Relaxed structures from a DFT study of interstitial O next to interstitial O in Si3N4 (P63/m)

They can include metastable forms and reference structures, such as a clean host or a free molecule. Learned potentials proposed many of the starting structures, and made any amorphous part.

A periodic cell (N96O2Si72, charge -2), relaxed in DD-r2SCAN (24.8% exact exchange):
170
Lattice="0 -13.1054 0 11.3496 -6.5527 0 -3.7832 6.5527 11.5686" pbc="T T T"
N 8.564 -15.257 0.721
Si 5.343 -14.617 0.689
Si 9.981 -14.263 0.708
N 5.185 -12.897 0.705
N 1.37 -11.163 0.7
N 8.917 -11.156 0.728
Si -0.2 -10.46 0.715
Si 7.349 -10.443 0.725
N 0 -8.752 0.707
N 4.791 -8.712 0.721
Si 1.584 -8.075 0.729
Si 9.116 -8.061 0.747
Si 6.18 -7.692 0.733
N 1.415 -6.361 0.741
N 8.95 -6.34 0.748
N 5.163 -4.583 0.742
Si 3.573 -3.889 0.721
N 3.765 -2.183 0.699
Si 2.376 -1.151 0.661
N 7.538 -8.735 0.751
N 0.985 -2.167 0.772
N 6.159 -15.058 2.142
N 2.376 -13.307 2.133
N 10.023 -13.287 2.119
Si 5.145 -11.939 2.141
Si 2.199 -11.597 2.145
N 3.776 -10.91 2.138
N 10.34 -17.496 2.169
Si 7.759 -15.714 2.185
Si 9.779 -11.587 2.16
N 6.549 -10.941 2.169
Si 3.99 -9.212 2.162
N 2.421 -8.517 2.167
N 9.955 -8.517 2.189
N 6.163 -6.743 2.179
Si 1.383 -5.401 2.174
Si 8.934 -5.387 2.197
Si 5.987 -5.019 2.201
N 0.008 -4.358 2.205
N 2.778 -4.387 2.17
N 7.571 -4.331 2.233
Si 0.193 -2.649 2.201
Si 5.276 -14.58 3.548
N 8.561 -15.073 3.561
Si 10.069 -14.192 3.589
N 5.136 -12.869 3.578
N 8.941 -11.154 3.608
N 1.383 -11.145 3.6
Si -0.197 -10.45 3.616
Si 7.362 -10.456 3.615
N 0.026 -8.75 3.563
N 4.803 -8.729 3.602
N 7.557 -8.743 3.627
Si 1.601 -8.059 3.612
Si 9.136 -8.063 3.635
Si 6.186 -7.703 3.617
N 1.459 -6.34 3.609
N 8.951 -6.345 3.638
N 5.152 -4.586 3.647
Si 3.569 -3.889 3.623
N 3.727 -2.179 3.573
N 0.983 -2.114 3.63
Si 2.38 -1.123 3.591
N 2.443 -8.497 5.045
N -1.079 -6.676 4.983
Si -1.522 -5.024 5.042
N 6.057 -1.871 4.974
N 2.388 -0.188 5.049
Si 7.741 -15.072 5.067
Si 5.15 -11.963 5.055
Si 2.2 -11.577 5.06
N 6.56 -10.964 5.056
N 3.787 -10.916 5.051
Si 3.998 -9.215 5.053
N 6.14 -6.772 5.062
Si 1.373 -5.4 5.062
Si 8.983 -5.432 5.114
Si 5.968 -5.046 5.117
N 2.775 -4.373 5.069
N 0.041 -4.313 5.065
Si 0.214 -2.621 5.079
N -1.379 -1.968 5.07
N -0.976 2.132 5.058
N 7.566 -4.486 5.299
O 8.255 -13.901 6.021
N 7.946 -3.305 6.023
N 0.017 -8.696 6.399
N 5.154 -12.897 6.51
N 1.384 -11.118 6.507
N 8.986 -11.101 6.484
Si 7.382 -10.475 6.498
Si -0.215 -10.397 6.516
N 7.563 -8.759 6.509
N 4.796 -8.739 6.503
Si 1.578 -8.052 6.48
Si 9.152 -8.101 6.529
Si 6.189 -7.726 6.504
Si -1.438 -7.588 6.521
N 9.034 -6.4 6.544
N 1.46 -6.328 6.508
Si 3.571 -3.887 6.524
N 3.768 -2.181 6.508
N 1.005 -2.1 6.516
Si 5.353 -1.513 6.503
Si 2.419 -1.124 6.503
N 5.141 -4.598 6.553
O -2.007 -8.777 7.548
Si 7.832 -2.83 7.849
N 6.57 -10.964 7.944
Si 3.977 -9.216 7.948
N 2.403 -8.518 7.937
N 6.133 -6.801 7.949
N 0.049 -4.311 7.95
N 6.233 -2.001 7.913
Si 5.163 -11.964 7.955
N 3.791 -10.924 7.965
N -1.272 -6.622 7.963
Si 1.379 -5.399 7.952
Si 5.994 -5.083 7.99
Si -1.534 -4.97 7.951
N 2.768 -4.369 7.967
Si 0.235 -2.622 7.965
N -1.37 -1.994 7.978
N 2.396 -0.193 7.959
Si -2.363 1.079 7.998
Si 2.201 1.523 7.956
N -0.934 2.039 7.963
N 7.582 -4.52 8.15
Si -1.514 -7.827 9.211
Si 7.365 -10.462 9.393
N -0.028 -8.767 9.368
N 7.557 -8.754 9.4
N 4.786 -8.735 9.398
Si 1.537 -8.078 9.374
Si 6.182 -7.727 9.393
N 1.429 -6.353 9.39
N -2.398 -4.555 9.391
N 5.136 -4.62 9.419
Si 3.579 -3.886 9.405
N 3.806 -2.181 9.393
N 1.025 -2.137 9.418
Si -2.2 -1.551 9.424
Si 5.42 -1.538 9.381
Si 2.437 -1.141 9.405
N 5.203 0.19 9.402
N 1.394 1.963 9.419
Si -0.201 2.635 9.399
N -2.346 0.153 9.45
N -2.932 4.365 9.524
N 6.559 -10.959 10.841
Si 3.978 -9.213 10.845
N 2.396 -8.524 10.822
N -1.436 -6.805 10.773
N 6.156 -6.779 10.83
Si 1.374 -5.41 10.825
Si -1.584 -5.102 10.813
N -0.002 -4.385 10.83
N 2.758 -4.372 10.848
Si 0.211 -2.678 10.847
Si 5.162 -11.97 10.851
N 3.794 -10.924 10.868
Si 5.977 -5.062 10.857
N 7.55 -4.405 10.941
Si 7.716 -2.684 10.919
N -1.368 -1.993 10.865
N 6.132 -1.996 10.892
N 2.398 -0.199 10.857
Si -2.412 1.136 10.866
Si 2.21 1.516 10.862
N -1.003 2.135 10.854

A periodic cell (N96O2Si72), relaxed in r2SCAN:
170
Lattice="0 -13.173 0 11.4081 -6.5865 0 -3.8027 6.5865 11.6245" pbc="T T T"
N 8.608 -15.317 0.702
Si 5.366 -14.688 0.684
Si 10.039 -14.32 0.7
N 5.206 -12.963 0.705
N 1.381 -11.195 0.722
N 8.981 -11.2 0.718
Si -0.203 -10.501 0.723
Si 7.396 -10.498 0.72
N -0.002 -8.788 0.709
N 7.591 -8.779 0.735
N 4.82 -8.741 0.727
Si 1.591 -8.111 0.726
Si 9.177 -8.105 0.738
Si 6.223 -7.729 0.729
N 1.419 -6.388 0.727
N 9.003 -6.374 0.741
N 5.195 -4.604 0.739
Si 3.596 -3.914 0.725
N 3.782 -2.195 0.704
Si 2.41 -1.145 0.729
N 1.009 -2.161 0.781
Si 7.776 -15.77 2.147
N 6.157 -15.155 2.148
N 10.111 -13.339 2.116
Si 5.179 -12 2.149
N 10.399 -17.587 2.186
N 2.388 -13.361 2.178
Si 2.228 -11.638 2.168
Si 9.838 -11.636 2.162
N 3.811 -10.957 2.151
N 6.594 -11.007 2.17
Si 4.011 -9.247 2.172
N 2.425 -8.561 2.173
N 10.011 -8.596 2.177
N 6.217 -6.773 2.188
Si 1.388 -5.441 2.177
Si 8.995 -5.421 2.189
Si 6.028 -5.045 2.192
N 0.019 -4.38 2.193
N 2.792 -4.424 2.174
Si 0.202 -2.67 2.211
N 7.626 -4.342 2.275
N 8.534 -14.99 3.486
Si 5.254 -14.661 3.553
Si 10.132 -14.248 3.589
N 5.166 -12.943 3.596
N 1.417 -11.188 3.623
N 8.992 -11.222 3.624
Si -0.173 -10.527 3.632
Si 7.401 -10.53 3.629
N 0.001 -8.813 3.598
N 7.592 -8.806 3.637
N 4.816 -8.749 3.626
Si 9.187 -8.162 3.628
Si 1.596 -8.116 3.627
Si 6.226 -7.75 3.625
N 1.445 -6.388 3.621
N 9.045 -6.434 3.607
N 5.178 -4.597 3.641
Si 3.565 -3.912 3.631
N 3.709 -2.197 3.592
Si 2.365 -1.125 3.634
N 0.973 -2.132 3.654
Si 7.68 -14.955 4.968
N -1.121 -6.752 5.034
N 6.016 -1.905 5.013
Si 5.173 -12.023 5.079
Si 2.219 -11.635 5.096
N 3.811 -10.968 5.08
N 6.594 -11.032 5.078
Si 4.004 -9.254 5.078
N 2.421 -8.562 5.077
N 6.208 -6.797 5.085
Si 9.189 -5.613 5.096
Si 1.372 -5.448 5.084
Si -1.542 -5.076 5.073
Si 5.941 -5.1 5.092
N 7.728 -4.526 5.123
N 0.03 -4.362 5.082
N 2.789 -4.42 5.089
Si 0.207 -2.66 5.106
N -1.393 -1.991 5.095
N 2.382 -0.191 5.095
N -0.882 2.021 5.088
N 8.224 -3.392 5.238
O 8.175 -13.881 6.013
N 5.173 -12.958 6.549
N 9.024 -11.187 6.524
Si 7.413 -10.546 6.529
N -0.041 -8.769 6.488
N 4.811 -8.759 6.528
N 7.592 -8.819 6.537
Si 1.546 -8.114 6.517
Si 6.223 -7.768 6.537
Si -1.533 -7.707 6.541
N 1.442 -6.382 6.538
N 5.191 -4.604 6.547
Si 3.581 -3.909 6.543
Si 2.406 -1.138 6.55
N 1.412 -11.164 6.554
Si -0.195 -10.485 6.558
Si 9.188 -8.179 6.565
N 9.042 -6.452 6.573
N 1.004 -2.151 6.554
N 3.774 -2.196 6.561
Si 5.348 -1.501 6.554
O 9.065 -15.67 7.136
Si 5.187 -12.013 7.999
N 3.816 -10.968 8.01
N 6.606 -11.024 7.988
Si 3.994 -9.252 7.979
N 2.405 -8.566 7.97
N -1.409 -6.773 8.018
N 6.192 -6.811 7.977
Si 1.391 -5.443 7.984
Si -1.575 -5.063 7.994
Si 6.02 -5.092 8.002
N 0.021 -4.391 7.993
N 2.794 -4.416 7.995
N 7.618 -4.444 8.004
Si 0.219 -2.68 8.007
N -1.38 -2.01 8.015
N 6.264 -1.986 7.978
N 2.396 -0.193 8.002
Si -2.383 1.114 8.013
Si 2.224 1.534 8.003
N -0.94 2.053 8.01
Si 7.838 -2.739 8.144
Si 7.403 -10.511 9.441
N -0.021 -8.8 9.428
N 4.81 -8.757 9.429
N 7.597 -8.794 9.441
Si 1.569 -8.118 9.419
Si -1.402 -7.75 9.448
Si 6.22 -7.753 9.433
N 1.413 -6.389 9.436
N -2.415 -4.601 9.446
N 5.185 -4.618 9.441
Si 3.599 -3.908 9.442
N 3.817 -2.192 9.442
Si 5.413 -1.521 9.447
Si 2.433 -1.147 9.449
Si -0.196 2.65 9.449
N 1.029 -2.167 9.453
Si -2.216 -1.542 9.46
N -2.4 0.181 9.466
N 5.218 0.203 9.45
N 1.404 1.987 9.464
N -2.817 4.419 9.58
Si 5.191 -12.019 10.904
N 3.816 -10.971 10.927
N 6.594 -11.006 10.898
Si 4.004 -9.251 10.879
N 2.412 -8.564 10.873
N -1.405 -6.787 10.904
N 6.198 -6.794 10.872
Si 1.383 -5.43 10.878
Si -1.584 -5.065 10.894
Si 6.016 -5.072 10.896
N 0.008 -4.385 10.89
N 2.788 -4.408 10.891
N 7.606 -4.396 10.925
Si 0.216 -2.671 10.9
N -1.374 -1.982 10.905
N 6.209 -1.977 10.923
N 2.406 -0.197 10.903
Si -2.417 1.147 10.906
Si 2.225 1.527 10.909
N -1.006 2.153 10.903
Si 7.794 -2.675 10.984

A periodic cell (N96O2Si72, charge -1, net moment 1 μB), relaxed in r2SCAN:
170
Lattice="0 -13.173 0 11.4081 -6.5865 0 -3.8027 6.5865 11.6245" pbc="T T T"
N 8.612 -15.325 0.72
Si 5.378 -14.685 0.689
Si 10.036 -14.324 0.708
N 5.206 -12.96 0.704
N 1.369 -11.207 0.72
N 8.977 -11.203 0.722
Si -0.211 -10.502 0.725
Si 7.395 -10.496 0.721
N -0.001 -8.788 0.711
N 4.824 -8.754 0.724
N 7.594 -8.778 0.735
Si 1.592 -8.111 0.729
Si 9.182 -8.101 0.734
Si 6.222 -7.732 0.73
N 1.421 -6.389 0.737
N 9.003 -6.372 0.747
N 5.192 -4.607 0.749
Si 3.597 -3.91 0.731
N 3.791 -2.191 0.709
Si 2.404 -1.152 0.714
N 1.004 -2.169 0.75
N 10.089 -13.344 2.125
Si 5.166 -11.99 2.144
N 3.786 -10.962 2.147
N 10.384 -17.573 2.187
Si 7.798 -15.792 2.181
N 6.189 -15.132 2.151
N 2.379 -13.367 2.169
Si 2.2 -11.647 2.175
Si 9.835 -11.639 2.166
N 6.586 -10.999 2.17
Si 4.008 -9.256 2.167
N 2.433 -8.554 2.174
N 10.016 -8.561 2.185
N 6.204 -6.782 2.189
Si 1.391 -5.429 2.18
Si 8.981 -5.414 2.201
Si 6.02 -5.051 2.21
N 0.014 -4.376 2.196
N 2.792 -4.41 2.18
N 7.611 -4.35 2.247
Si 0.2 -2.663 2.193
Si 5.275 -14.64 3.542
N 8.607 -15.121 3.556
Si 10.136 -14.255 3.598
N 5.145 -12.924 3.584
N 1.369 -11.206 3.634
N 8.988 -11.223 3.625
Si -0.211 -10.492 3.644
Si 7.402 -10.522 3.629
N 0.029 -8.79 3.588
N 4.826 -8.785 3.616
N 7.603 -8.8 3.633
Si 1.614 -8.098 3.629
Si 9.189 -8.117 3.64
Si 6.219 -7.767 3.622
N 1.459 -6.373 3.624
N 9.01 -6.386 3.647
Si 3.58 -3.909 3.64
N 3.732 -2.191 3.588
N 0.983 -2.135 3.641
Si 2.378 -1.13 3.626
N 5.172 -4.621 3.666
Si 7.748 -15.038 5.022
N -1.103 -6.738 5.026
N 6.059 -1.825 4.985
Si 5.165 -12.021 5.075
Si 2.197 -11.637 5.098
N 3.794 -10.974 5.077
N 6.59 -11.028 5.076
Si 4.016 -9.266 5.076
N 2.457 -8.536 5.071
N 6.161 -6.849 5.082
Si 9.04 -5.478 5.119
Si 1.379 -5.431 5.085
Si -1.538 -5.07 5.072
Si 5.946 -5.145 5.132
N 0.031 -4.352 5.083
N 2.785 -4.398 5.092
Si 0.21 -2.651 5.096
N -1.386 -1.985 5.088
N 2.382 -0.193 5.087
N -1.03 2.194 5.1
N 7.569 -4.551 5.266
N 7.672 -3.334 5.891
O 8.238 -13.933 6.057
N 5.166 -12.954 6.544
N 1.372 -11.174 6.544
N 9.023 -11.191 6.523
Si 7.417 -10.544 6.529
N 4.822 -8.795 6.537
N 7.607 -8.819 6.538
N 0.031 -8.732 6.475
Si 1.598 -8.088 6.517
Si 6.223 -7.79 6.539
Si -1.471 -7.692 6.548
N 1.468 -6.36 6.54
N 3.783 -2.194 6.543
N 1.007 -2.144 6.548
Si 5.361 -1.501 6.534
Si 2.414 -1.139 6.542
Si -0.233 -10.434 6.574
Si 9.2 -8.15 6.555
N 9.069 -6.432 6.564
N 5.156 -4.643 6.574
Si 3.583 -3.909 6.553
O -2.135 -9.093 7.209
Si 7.834 -2.805 7.945
Si 5.179 -12.016 7.996
N 3.8 -10.978 8.007
N 6.6 -11.024 7.985
Si 4.001 -9.266 7.99
N 2.427 -8.554 7.979
N -1.368 -6.753 8.019
N 6.183 -6.837 7.982
Si 1.391 -5.431 7.989
Si -1.569 -5.057 7.994
Si 6.026 -5.114 8.014
N 0.022 -4.379 7.992
N 2.779 -4.392 8.006
Si 0.222 -2.67 8.001
N -1.378 -2.006 8.011
N 6.256 -1.991 7.957
N 2.392 -0.196 7.998
Si -2.367 1.086 8.034
Si 2.201 1.531 7.996
N -0.92 2.023 8.026
N 7.631 -4.513 8.122
Si 7.4 -10.518 9.441
N -0.024 -8.804 9.426
N 4.818 -8.777 9.443
N 7.601 -8.803 9.446
Si 1.564 -8.118 9.419
Si -1.44 -7.78 9.415
Si 6.223 -7.765 9.439
N 1.421 -6.388 9.436
N -2.418 -4.604 9.444
N 5.176 -4.633 9.45
Si 3.602 -3.905 9.446
N 3.822 -2.189 9.438
Si 5.43 -1.526 9.429
Si 2.437 -1.149 9.448
N 5.219 0.201 9.449
N 1.028 -2.165 9.454
Si -2.21 -1.558 9.465
N -2.372 0.156 9.489
N 1.406 1.987 9.471
Si -0.198 2.646 9.457
N -2.858 4.404 9.498
Si 5.188 -12.024 10.905
N 3.815 -10.975 10.927
N 6.591 -11.01 10.898
Si 4.006 -9.257 10.894
N 2.416 -8.562 10.875
N -1.422 -6.805 10.885
N 6.197 -6.8 10.878
Si 1.384 -5.432 10.876
Si -1.591 -5.083 10.89
Si 6.019 -5.075 10.899
N 0.003 -4.396 10.888
N 2.783 -4.402 10.894
N 7.605 -4.404 10.946
Si 0.216 -2.682 10.899
Si 7.796 -2.678 10.926
N -1.374 -2 10.914
N 6.206 -1.98 10.917
N 2.404 -0.199 10.905
Si -2.419 1.144 10.913
Si 2.225 1.526 10.916
N -1.007 2.154 10.913

A periodic cell (N96O2Si72, charge -2), relaxed in r2SCAN:
170
Lattice="0 -13.173 0 11.4081 -6.5865 0 -3.8027 6.5865 11.6245" pbc="T T T"
N 8.609 -15.334 0.724
Si 5.371 -14.692 0.693
Si 10.032 -14.335 0.711
N 5.212 -12.964 0.708
N 1.376 -11.22 0.704
N 8.963 -11.214 0.731
Si -0.202 -10.514 0.719
Si 7.386 -10.497 0.728
N 0 -8.796 0.711
N 4.816 -8.756 0.725
Si 1.592 -8.116 0.732
Si 6.212 -7.732 0.736
N 1.423 -6.394 0.744
N 5.188 -4.607 0.745
Si 3.592 -3.909 0.725
N 3.784 -2.194 0.702
Si 2.388 -1.156 0.667
N 7.577 -8.78 0.755
Si 9.163 -8.103 0.75
N 8.997 -6.373 0.752
N 0.991 -2.177 0.776
N 2.387 -13.374 2.145
N 10.076 -13.355 2.129
N 3.795 -10.966 2.149
N 10.393 -17.586 2.18
Si 7.799 -15.795 2.195
N 6.191 -15.136 2.152
Si 5.171 -12.001 2.151
Si 2.21 -11.656 2.157
Si 9.83 -11.647 2.17
N 6.583 -10.998 2.179
Si 4.01 -9.259 2.172
N 2.434 -8.56 2.177
N 10.007 -8.561 2.199
N 6.194 -6.777 2.189
Si 1.391 -5.429 2.185
Si 8.98 -5.415 2.208
Si 6.017 -5.045 2.211
N 0.008 -4.381 2.215
N 2.791 -4.409 2.18
N 7.61 -4.354 2.244
Si 0.194 -2.662 2.212
N 8.604 -15.149 3.577
Si 5.302 -14.655 3.565
Si 10.12 -14.266 3.606
N 5.163 -12.935 3.595
N 1.389 -11.202 3.618
N 8.986 -11.211 3.624
Si -0.199 -10.504 3.635
Si 7.4 -10.511 3.633
N 0.026 -8.794 3.582
N 4.828 -8.774 3.619
N 7.596 -8.788 3.645
Si 1.61 -8.101 3.629
Si 6.218 -7.743 3.634
N 1.468 -6.373 3.627
Si 3.586 -3.908 3.64
N 3.745 -2.19 3.59
N 0.988 -2.125 3.648
Si 2.392 -1.129 3.609
Si 9.183 -8.105 3.652
N 8.999 -6.379 3.655
N 5.176 -4.611 3.664
N -1.084 -6.711 5.006
N 6.087 -1.883 4.998
Si 7.78 -15.146 5.091
Si 5.177 -12.025 5.079
Si 2.211 -11.637 5.085
N 3.807 -10.973 5.076
N 6.594 -11.021 5.081
Si 4.019 -9.263 5.077
N 2.458 -8.54 5.069
N 6.17 -6.808 5.086
Si 9.03 -5.46 5.138
Si 1.38 -5.428 5.087
Si -1.531 -5.05 5.066
Si 5.996 -5.074 5.14
N 2.788 -4.396 5.094
N 0.041 -4.336 5.09
Si 0.215 -2.635 5.103
N -1.385 -1.979 5.094
N 2.4 -0.188 5.074
N -0.981 2.143 5.083
N 7.604 -4.512 5.32
O 8.291 -13.966 6.053
N 7.988 -3.321 6.051
N 0.02 -8.741 6.431
N 5.182 -12.964 6.541
N 1.391 -11.176 6.539
N 9.031 -11.158 6.515
Si -0.216 -10.45 6.548
Si 7.42 -10.529 6.529
N 4.822 -8.785 6.534
N 7.602 -8.804 6.541
Si 1.588 -8.093 6.512
Si 6.221 -7.766 6.535
N 1.469 -6.361 6.54
N 3.787 -2.192 6.539
N 1.01 -2.11 6.548
Si 5.38 -1.521 6.534
Si 2.431 -1.13 6.535
Si 9.2 -8.142 6.56
Si -1.446 -7.629 6.551
N 9.083 -6.434 6.575
N 5.167 -4.622 6.584
Si 3.589 -3.907 6.555
O -2.015 -8.83 7.58
Si 7.87 -2.845 7.887
Si 5.19 -12.026 7.994
N 3.811 -10.98 8.004
N 6.604 -11.021 7.983
Si 3.999 -9.263 7.987
N 2.418 -8.561 7.975
N 6.164 -6.836 7.987
N -1.281 -6.658 8.001
Si 1.386 -5.427 7.99
Si 6.025 -5.11 8.028
Si -1.542 -4.998 7.99
N 2.782 -4.392 8.006
N 0.049 -4.334 7.988
Si 0.235 -2.636 8.004
N -1.377 -2.004 8.016
N 6.263 -2.013 7.952
N 2.408 -0.194 7.998
Si -2.374 1.085 8.036
Si 2.213 1.531 7.995
N -0.937 2.046 8.003
N 7.621 -4.544 8.189
Si -1.52 -7.865 9.261
Si 7.403 -10.516 9.439
N -0.027 -8.812 9.415
N 4.811 -8.78 9.444
N 7.597 -8.8 9.446
Si 1.546 -8.12 9.419
Si 6.214 -7.767 9.439
N 1.437 -6.386 9.435
N -2.411 -4.58 9.437
N 3.825 -2.192 9.439
Si 5.447 -1.545 9.427
N 5.23 0.191 9.448
Si -0.201 2.649 9.445
N 5.162 -4.644 9.464
Si 3.597 -3.906 9.45
N 1.03 -2.147 9.464
Si -2.211 -1.559 9.47
Si 2.449 -1.147 9.451
N -2.358 0.153 9.496
N 1.401 1.974 9.464
N -2.946 4.389 9.569
N -1.443 -6.838 10.827
Si 5.189 -12.032 10.904
N 3.814 -10.981 10.921
N 6.593 -11.016 10.894
Si 3.999 -9.26 10.897
N 2.41 -8.567 10.875
N 6.188 -6.813 10.882
Si 1.381 -5.438 10.877
Si -1.593 -5.127 10.866
Si 6.008 -5.087 10.909
N -0.002 -4.407 10.882
N 2.773 -4.395 10.9
Si 0.212 -2.691 10.899
N -1.375 -2.004 10.918
N 6.165 -2.006 10.944
N 2.409 -0.2 10.91
Si -2.424 1.142 10.918
Si 2.222 1.524 10.915
N -1.008 2.146 10.907
N 7.59 -4.427 10.992
Si 7.756 -2.696 10.972
